Relaxed structures: amorphous As19Ge15S66

A learned potential made each cell by melting and quenching, and set its density. DFT then relaxed only the atoms.

A cell of the glass (As16Ge12S54), relaxed in r2SCAN-D3:
82
Lattice="13.3526 0 0 0 13.3526 0 0 0 13.3526" pbc="T T T"
S 11.707 12.024 0.703
As 3.28 12.179 0.736
S 1.118 3.061 0.838
Ge 0.529 5.18 0.853
S 5.581 9.342 0.958
S 4.836 7.448 1.343
As 11.393 7.499 1.34
As 2.586 7.922 1.296
S 8.714 13.059 1.308
Ge 0.391 11.441 1.413
S 11.737 5.261 1.529
As 8.865 9.628 1.591
S 9.245 7.414 2.031
S 1.76 13.012 2.225
S 7.24 3.047 2.414
S 1.899 6.076 2.399
S 6.784 9.856 2.533
As 10.528 12.552 2.599
Ge 7.587 0.872 2.836
S 0.389 9.698 2.846
S 2.41 9.43 3.026
S 5.596 13.321 3.248
S 9.931 10.498 3.395
As 4.491 1.875 3.946
S 0.533 2.958 4.362
As 7.769 3.275 4.626
S 8.769 1.216 4.693
S 0.162 12.634 4.941
S 4.894 8.351 5.162
S 3.389 0.682 5.548
Ge 1.235 1.178 5.515
S 12.064 6.086 5.462
S 5.766 2.773 5.591
As 4.784 10.59 5.637
S 11.675 12.931 5.849
Ge 12.946 4.116 6.035
S 1.085 8.561 6.428
S 6.931 11.058 6.441
S 11.125 3.113 6.847
S 4.59 7.261 6.866
Ge 13.34 6.785 7.165
Ge 11.985 1.173 7.458
S 1.083 4.866 7.514
S 3.616 10.611 7.544
S 0.828 1.366 7.69
Ge 2.921 8.476 7.69
S 6.606 12.525 7.8
S 10.076 10.508 7.898
As 11.887 11.594 8.664
S 6.739 9.183 9.028
S 6.45 3.209 9.134
S 12.26 7.254 9.067
S 10.989 0.308 9.197
S 3.888 0.825 9.33
As 4.158 3.075 9.258
S 9.354 5.324 9.53
S 2.47 7.662 9.7
Ge 6.661 11.287 9.713
As 0.388 8.751 9.907
S 9.835 3.402 10.046
S 5.817 6.262 9.986
As 9.648 9.796 10.038
S 13.346 2.923 10.769
S 11.622 10.726 10.769
S 8.51 11.577 10.925
Ge 7.738 5.863 11.018
As 5.899 8.295 10.962
S 4.849 11.364 11.094
Ge 4.683 0.206 11.303
Ge 6.328 3.003 11.349
S 4.159 3.531 11.486
As 11.437 3.915 11.578
S 6.724 0.906 11.904
S 7.814 7.798 12.097
S 0.894 6.029 12.17
As 0.029 8.127 12.344
S 11.151 7.722 12.404
S 7.615 4.291 12.583
As 13.326 1.716 12.684
S 3.28 0.758 12.92
S 11.116 2.144 12.962
S 1.634 10.991 12.982

A cell of the glass (As14Ge12S51), relaxed in r2SCAN-D3:
77
Lattice="13.0767 0 0 0 13.0767 0 0 0 13.0767" pbc="T T T"
S 3.51 2.382 0.065
S 2.168 9.884 0.502
S 0.151 2.95 0.75
S 6.342 3.698 0.665
S 10.792 0.483 0.909
As 1.816 1.297 1.016
S 1.089 4.73 0.992
S 9.783 4.748 1.017
S 4.033 6.733 0.987
Ge 6.121 7.536 1.028
S 6.083 9.754 1.185
As 8.672 0.56 1.749
S 10.174 8.383 1.75
Ge 9.161 6.431 2.307
As 11.145 11.79 2.291
S 8.917 11.484 2.516
S 7.02 6.611 2.888
S 0.517 7.468 2.936
As 0.641 5.192 3.206
As 11.502 7.903 3.471
S 12.828 1.111 3.723
S 2.65 5.43 4.197
S 10.425 6.083 4.157
S 2.314 11.624 4.206
S 11.286 12.958 4.259
S 3.004 1.999 4.497
S 4.682 9.402 4.749
S 11.537 9.618 4.761
Ge 1.483 0.45 4.975
Ge 2.341 3.767 5.666
S 5.198 12.699 5.816
S 8.234 8.776 5.866
As 3.6 10.979 6.003
S 0.175 3.796 6.144
Ge 6.068 8.803 6.366
S 1.648 8.358 6.502
S 10.76 1.942 6.699
Ge 12.699 8.801 6.698
As 8.206 6.693 6.827
S 5.909 6.677 6.941
S 8.673 12.076 7.001
S 0.945 0.344 7.111
S 11.378 7.052 7.34
S 3.623 4.235 7.44
Ge 6.479 12.046 7.472
As 12.823 2.198 7.691
S 12.199 10.526 8.039
S 5.659 10.078 8.163
S 9.537 2.342 8.286
S 4.068 2.411 8.282
Ge 8.764 0.277 8.827
S 8.415 7.03 9.066
As 10.471 7.945 9.237
S 6.58 0.34 9.258
As 0.491 9.483 9.548
S 2.642 1.9 9.635
S 2.056 11.108 9.826
S 10.118 12.598 10.429
S 11.274 6.467 10.838
S 7.998 3.829 10.879
S 4.596 4.573 10.865
S 7.529 10.391 10.903
S 4.603 8.651 11.043
As 2.685 3.532 11.343
S 1.552 7.044 11.356
S 12.304 9.791 11.439
As 6.013 2.922 11.603
Ge 2.403 11.465 11.996
Ge 5.668 10.285 12.118
As 9.002 11.605 12.132
S 4.511 12.208 12.114
As 12.562 7.688 12.248
S 0.947 0.059 12.385
S 7.565 7.054 12.477
Ge 3.081 8.12 12.563
Ge 7.953 4.87 12.815
S 7.585 0.154 12.886

A cell of the glass (As16Ge12S54), relaxed in r2SCAN-D3:
82
Lattice="13.3526 0 0 0 13.3526 0 0 0 13.3526" pbc="T T T"
S 10.889 10.377 0.163
As 4.916 0.7 0.336
As 2.754 6.133 0.527
S 9.004 9.693 0.637
S 4.818 7.095 0.753
S 1.327 7.794 1.179
S 8.42 5.769 1.291
S 9.148 13.228 1.406
S 12.125 4.084 1.491
Ge 8.495 11.232 2.183
S 2.884 12.394 2.183
S 5.197 1.78 2.301
S 6.965 4.911 2.421
S 6.293 11.5 2.402
S 2.374 4.926 2.461
S 11.448 2.558 2.646
S 12.01 5.769 2.69
Ge 0.797 6.446 2.876
As 5.393 6.539 2.874
S 7.005 8.076 3.304
As 3.342 0.985 3.365
As 13.318 1.611 3.544
S 0.272 10.57 3.492
S 3.695 9.247 3.947
Ge 5.827 9.881 3.866
Ge 2.396 11.083 3.922
S 9.505 10.661 4.078
S 8.829 3.231 4.73
As 12.682 8.899 4.712
S 7.659 0.409 4.905
S 0.987 7.355 4.908
S 12.142 0.452 5.12
S 0.663 3.199 5.061
S 4.322 13.345 5.172
Ge 8.197 11.709 5.559
S 5.513 4.828 5.711
S 2.563 12.426 5.727
S 9.113 4.966 5.776
S 6.36 10.513 5.943
As 9.04 1.578 6.301
Ge 12.922 1.98 6.558
As 5.61 6.904 6.732
S 9.507 8.204 6.768
S 12.791 9.727 6.806
Ge 7.301 4.477 7.001
S 3.523 7.057 7.516
S 9.327 11.835 7.471
S 11.417 3.181 7.754
S 7.617 2.477 7.86
As 11.541 8.083 7.853
S 0.844 0.952 8.057
S 1.041 4.95 8.213
Ge 9.009 9.773 8.26
As 3.313 4.987 8.399
S 6.748 5.977 8.528
S 11.08 1.767 9.213
S 7.044 9.251 9.167
S 6.327 13.046 9.294
S 2.555 11.814 9.368
S 3.771 10.179 9.518
S 10.767 9.341 9.591
Ge 5.839 10.985 9.921
As 13.231 1.723 9.975
Ge 1.015 5.675 10.319
As 10.129 6.031 10.485
S 3.198 5.471 10.642
S 0.138 7.691 10.707
As 12.953 12.796 10.918
S 2.977 1.168 11.13
S 9.351 12.778 11.061
Ge 7.157 13.111 11.398
As 2.038 12.458 11.493
S 8.547 7.225 11.587
S 9.526 4.175 11.652
S 13.029 4.589 11.706
As 11.985 6.607 12.076
S 6.113 11.281 12.131
S 6.647 1.617 12.517
As 7.736 5.321 12.508
S 12.319 0.243 12.966
S 3.155 1.997 12.991
Ge 10.372 12.512 13.048

A cell of the glass (As16Ge12S54), relaxed in r2SCAN-D3:
82
Lattice="13.3526 0 0 0 13.3526 0 0 0 13.3526" pbc="T T T"
S 7.939 10.569 0.267
S 0.276 5.468 0.369
As 2.208 11.445 0.557
S 10.135 6.222 0.838
Ge 5.719 11.27 0.798
As 11.603 4.521 0.987
Ge 9.009 12.235 1.148
S 1.898 0.326 1.153
S 3.628 6.342 1.196
S 5.686 2.125 1.453
Ge 5.049 8.05 1.508
As 6.634 4.195 1.573
S 11.121 11.66 1.648
Ge 7.783 1.45 1.732
S 7.068 7.338 2.224
S 1.031 10.754 2.402
S 8.597 3.402 2.457
S 10.05 8.806 3.043
S 8.021 13.031 3.03
Ge 2.752 7.161 3.085
As 12.557 1.995 3.231
Ge 1.533 12.766 3.159
S 1.179 3.115 3.343
S 0.621 7.85 3.307
S 4.027 8.953 3.307
As 7.792 9.218 3.26
S 10.729 10.688 3.434
S 12.881 6.23 4.002
S 3.631 12.781 4.026
S 13.209 0.121 4.412
S 3.107 5.689 4.712
Ge 1.088 4.824 4.787
S 11.596 2.968 5.042
S 6.636 2.043 5.18
S 9.979 1.739 5.401
S 7.519 8.366 5.381
As 8.402 3.356 5.734
S 5.251 3.224 6.135
As 3.562 12.616 6.241
As 8.61 10.045 6.406
S 1.431 11.442 6.482
S 2.48 1.211 6.731
S 0.826 4.263 6.927
S 1.573 7.908 7.004
S 6.741 11.155 7.031
S 12.136 10.039 7.072
S 11.487 6.42 7.625
S 12.207 0.583 7.69
Ge 0.965 13.333 7.772
Ge 0.357 6.226 7.87
S 8.22 3.15 8.043
As 0.763 9.721 8.128
Ge 6.05 2.679 8.18
As 7.65 12.892 8.239
Ge 11.111 8.504 8.316
S 6.433 6.649 8.434
S 8.964 8.98 8.409
S 5.645 0.516 8.526
As 4.425 5.7 8.885
As 11.656 1.002 9.832
S 4.985 3.665 9.827
S 1.611 12.843 9.812
S 0.97 5.859 9.952
As 6.044 8.104 10.125
S 12.224 8.782 10.241
S 7.732 11.858 10.281
S 9.055 6.328 10.641
S 5.772 11.419 10.698
S 4.271 6.844 10.818
S 11.303 12.302 10.765
As 0.583 1.163 10.894
As 12.382 6.604 10.941
S 7.899 7.781 11.509
S 10.911 3.624 12.339
S 0.646 11.091 12.315
S 5.199 12.608 12.261
Ge 9.216 5.083 12.494
As 12.682 12.9 12.483
S 7.176 4.283 12.699
S 13.257 7.297 12.913
S 5.002 9.275 13.067
S 8.89 0.762 13.293

A cell of the glass (As14Ge12S51), relaxed in r2SCAN-D3:
77
Lattice="13.0767 0 0 0 13.0767 0 0 0 13.0767" pbc="T T T"
S 7.663 2.33 0.062
As 0.716 0.383 0.612
S 7.86 5.713 0.675
S 2.918 0.895 0.975
As 3.235 9.513 1.146
As 12.733 9.728 1.084
S 11.395 6.066 1.207
S 8.81 8.829 1.458
S 4.55 3.859 1.666
S 1.497 10.763 1.927
S 11.462 11.386 1.997
S 2.847 7.59 2.294
S 4.768 10.643 2.344
Ge 9.872 7.145 2.459
S 8.359 5.488 2.666
Ge 9.971 10.033 2.918
As 2.921 4.495 3.147
As 4.82 7.444 3.47
S 10.909 2.004 3.642
S 1.115 1.707 3.811
S 10.925 8.307 4.044
S 8.651 11.294 4.14
S 2.765 2.684 4.538
Ge 4.198 10.641 4.506
S 4.349 5.501 4.587
S 9.297 2.215 4.908
As 12.515 2.387 5.192
S 2.215 11.413 5.209
S 4.318 8.593 5.357
S 5.586 12.127 5.401
S 7.659 7.517 5.728
As 9.473 10.51 6.108
S 12.054 0.415 6.335
Ge 9.933 0.924 6.684
S 8.437 5.898 6.718
S 6.512 2.79 6.913
S 7.657 9.222 6.881
S 2.529 0.938 7.287
S 5.042 11.525 7.279
S 2.346 5.18 7.35
As 2.753 11.758 7.376
S 8.764 12.233 7.389
As 6.451 4.993 7.566
S 11.958 5.863 8.321
S 9.806 2.303 8.458
S 1.265 8.592 8.453
S 10.947 8.997 8.638
Ge 7.626 2.458 8.813
Ge 0.711 4.715 8.814
Ge 2.594 6.843 8.823
S 13.011 2.701 9.028
S 4.681 7.512 9.104
Ge 1.609 1.25 9.278
As 12.535 7.661 9.611
S 7.128 4.456 9.675
As 9.105 8.201 9.731
S 6.79 0.683 9.909
S 0.358 12.616 9.96
S 8.63 10.373 10.292
S 4.766 10.817 10.373
S 3.349 1.884 10.478
S 1.693 5.72 10.583
As 4.142 8.731 10.975
S 10.297 4.011 11.401
Ge 6.721 10.393 11.402
S 10.258 7.702 11.645
Ge 7.902 0.559 11.841
S 10.133 0.605 11.771
As 1.405 11.855 11.817
S 12.845 10.277 11.979
S 6.065 8.4 12.166
Ge 2.552 2.439 12.49
S 0.332 2.341 12.568
Ge 9.898 5.757 12.671
S 3.622 4.355 12.992
S 7.007 11.938 12.98
As 9.95 2.452 13.07

A cell of the glass (As16Ge12S54), relaxed in r2SCAN-D3:
82
Lattice="13.3526 0 0 0 13.3526 0 0 0 13.3526" pbc="T T T"
S 8.552 10.856 0.149
S 9.197 2.87 0.727
S 4.108 6.206 0.79
Ge 6.004 7.325 0.758
Ge 4.48 4.015 1.051
As 13.161 1.138 1.261
As 2.311 1.481 1.325
Ge 0.024 8.672 1.53
S 5.379 9.302 1.643
S 2.361 3.675 1.704
S 7.654 6.465 1.989
S 1.789 9.887 2.116
S 11.454 9.555 2.177
S 0.233 6.621 2.363
S 6.085 3.456 2.484
S 10.994 12.62 2.761
S 12.404 2.541 2.874
S 2.734 0.663 3.398
As 6.232 5.484 3.49
As 7.744 9.602 3.612
S 7.111 11.812 3.685
As 1.094 10.77 4.038
As 11.896 10.878 3.951
Ge 11.32 0.998 4.099
Ge 1.086 7.127 4.336
S 3.313 7.067 4.415
S 9.252 1.584 4.66
As 5.272 11.178 4.784
As 2.039 2.136 5.001
S 6.043 9.05 4.99
S 7.733 4.829 5.056
S 9.445 9.335 5.105
S 3.891 3.487 5.349
S 0.367 8.978 5.339
S 0.675 5.36 5.638
S 12.729 0.37 5.707
Ge 2.9 5.405 5.846
S 11.32 3.594 6.524
S 3.115 0.91 6.638
As 9.322 2.531 6.716
S 6.808 5.71 6.677
S 2.312 12.389 6.778
S 5.834 11.881 6.937
S 7.831 12.246 6.955
Ge 8.883 10.257 7.071
As 8.622 6.982 7.384
As 12.29 1.783 7.487
S 10.904 10.892 7.843
S 3.388 6.023 7.947
S 10.284 0.935 8.036
S 11.884 7.579 8.175
S 7.653 8.846 8.241
S 1.039 12.353 8.406
S 2.113 4.626 8.797
S 8.583 5.833 9.33
As 11.817 9.539 9.379
S 3.473 9.748 9.415
S 3.155 3.027 9.494
S 12.169 6.304 9.761
Ge 2.577 11.765 9.924
S 4.252 13.246 9.866
S 1.945 8.56 10.112
As 5.895 11.704 10.353
S 7.826 12.862 10.521
Ge 10.138 6.803 10.608
S 9.805 3.063 10.784
S 10.106 9.011 10.783
S 3.329 3.535 11.522
S 1.426 11.525 11.8
S 6.613 4.741 11.936
S 6.632 8.145 12.132
As 2.013 9.322 12.243
As 5.314 2.887 12.341
Ge 8.746 4.226 12.373
S 5.204 11.705 12.517
S 10.448 13.154 12.482
Ge 10.631 2.002 12.566
S 9.826 6.152 12.708
S 13.328 8.45 12.662
S 12.79 2.488 12.818
As 8.196 12.998 12.787
Ge 6.493 10.083 13.251
